Relaxed structures: Fm-3m DyH2(111) on P63/mmc Dy(0001)

1 cell of DyH2(111) on 1 of Dy(0001), with [01-1] along [11-20]; the film is strained by −0.9% and −0.9% in the plane and +0.5% along its normal. The learned potential PET-MAD placed the film on the substrate, for up to three pairs of terminations. DFT then relaxed up to 6 Å on each side of the interface, with the rest of the substrate held and the rest of the film rigid, and the same atoms of each slab alone.

The interface (9 Dy and 8 H atoms), relaxed in r2SCAN+rVV10:
17
Lattice="3.6199 0 0 -1.8099 3.1349 0 0 0 38.4" pbc="T T F"
Dy 1.81 1.032 7.063
Dy 0.001 2.087 9.806
Dy 1.81 1.045 12.665
Dy -0.002 2.096 15.465
Dy 1.82 1.049 18.376
H 1.812 1.056 20.603
Dy 0 2.103 21.304
H 0.001 0.012 22.101
H 0.008 2.099 23.546
Dy 0.007 0.01 24.328
H 1.816 1.056 25.079
H 0.008 0.01 26.549
Dy 1.819 1.054 27.309
H 0.008 2.1 28.1
H 1.817 1.05 29.588
Dy 0.011 2.098 30.293
H 0.005 0.013 31.239

The slab of P63/mmc Dy(0001) alone (5 Dy atoms), relaxed in r2SCAN+rVV10:
5
Lattice="3.6199 0 0 -1.8099 3.1349 0 0 0 25.6" pbc="T T F"
Dy 1.81 1.032 7.193
Dy 0.001 2.087 9.936
Dy 1.81 1.045 12.796
Dy 0.005 2.087 15.608
Dy 1.839 1.028 18.326

The strained slab of Fm-3m DyH2(111) alone (4 Dy and 8 H atoms), relaxed in r2SCAN+rVV10:
12
Lattice="3.6199 0 0 -1.8099 3.1349 0 0 0 24" pbc="T T F"
H 1.827 1.052 6.651
Dy 0.019 2.096 7.611
H 0.018 0.007 8.249
H 0.015 2.099 9.755
Dy 0.015 0.009 10.511
H 1.827 1.053 11.287
H 0.007 0.015 12.739
Dy 1.818 1.059 13.499
H 0.007 2.104 14.29
H 1.817 1.054 15.778
Dy 0.01 2.103 16.483
H 0.004 0.018 17.429
